Relaxed crystal structures

Tl2WO4 (P-3m1), relaxed in HSE06:
{"group": "P-3m1", "cell": {"a": 6.383, "c": 8.396}, "sites": [["Tl", "1a", 0, 0, 0], ["Tl", "1b", 0, 0, 0.5], ["Tl", "2d", "1/3", "2/3", 0.1891], ["W", "2d", "1/3", "2/3", 0.6861], ["O", "2d", "1/3", "2/3", 0.4743], ["O", "6i", 0.1825, 0.8175, 0.7579]]}

MgSeO4 (Cmcm), relaxed in HSE06:
{"group": "Cmcm", "cell": {"a": 5.439, "b": 8.24, "c": 6.582}, "sites": [["Mg", "4a", 0, 0, 0], ["Se", "4c", 0, 0.3493, 0.25], ["O", "8f", 0, 0.2417, 0.0452], ["O", "8g", 0.2461, 0.4675, 0.25]]}

PbWO4 (I41/a), relaxed in HSE06:
{"group": "I4_1/a", "origin": 2, "cell": {"a": 5.499, "c": 12.119}, "sites": [["Pb", "4a", 0, 0.25, 0.125], ["W", "4b", 0, 0.25, 0.625], ["O", "16f", 0.1376, 0.0182, 0.7062]]}

MgSeO3 (Pnma), relaxed in HSE06:
{"group": "Pnma", "cell": {"a": 5.935, "b": 7.665, "c": 5.012}, "sites": [["Mg", "4a", 0, 0, 0], ["Se", "4c", 0.0237, 0.25, 0.4824], ["O", "4c", 0.0697, 0.25, 0.8184], ["O", "8d", 0.1825, 0.0799, 0.364]]}

MgSeO3 (C2/c), relaxed in HSE06:
{"group": "C2/c", "cell": {"a": 15.764, "b": 10.014, "c": 15.014, "beta": 110.7}, "sites": [["Mg", "8f", 0.0696, 0.1174, 0.0326], ["Mg", "8f", 0.2255, 0.0963, 0.2427], ["Mg", "8f", 0.2347, 0.3548, 0.4182], ["Mg", "8f", 0.2367, 0.1289, 0.9066], ["Se", "8f", 0.0855, 0.119, 0.3668], ["Se", "8f", 0.0995, 0.3808, 0.1832], ["Se", "8f", 0.1151, 0.1763, 0.6498], ["Se", "8f", 0.1287, 0.3647, 0.8975], ["O", "8f", 0.0355, 0.0203, 0.4252], ["O", "8f", 0.0364, 0.2304, 0.5503], ["O", "8f", 0.1156, 0.2164, 0.1638], ["O", "8f", 0.1204, 0.3917, 0.2998], ["O", "8f", 0.1464, 0.0091, 0.3271], ["O", "8f", 0.155, 0.234, 0.9771], ["O", "8f", 0.161, 0.0293, 0.6208], ["O", "8f", 0.1707, 0.1953, 0.4533], ["O", "8f", 0.1941, 0.3115, 0.8359], ["O", "8f", 0.1965, 0.4776, 0.9734], ["O", "8f", 0.1974, 0.4426, 0.1772], ["O", "8f", 0.2076, 0.2682, 0.656]]}
